Relaxed surfaces of LiO2Ti6C5 (R-3m)

Miller indices refer to the conventional cell with roughly a = 3.0 Å, c = 51.9 Å. A slab's termination, or an adsorbate's site, needn't be the most stable one. Unless it was free, the lattice is the bulk crystal's, which may come from another functional.

A (0001) slab (5 C, 1 Li, 2 O and 6 Ti atoms), relaxed in r2SCAN with the first 6 atoms held:
14
Lattice="3.0364 0 0 -1.5182 2.6296 0 0 0 30.7072" pbc="T T F"
Ti 1.518 0.877 12.289
C 0 1.753 13.492
Ti 0 0 14.762
C 1.518 0.877 16
Ti 0 1.753 17.239
C 0 0 18.509
Li 0 0 7.659
O 1.518 0.877 8.518
Ti 0 1.753 9.844
C 0 0 10.957
Ti 1.518 0.877 19.756
C 0 1.753 21.012
Ti 0 0 22.324
O 1.518 0.877 23.212
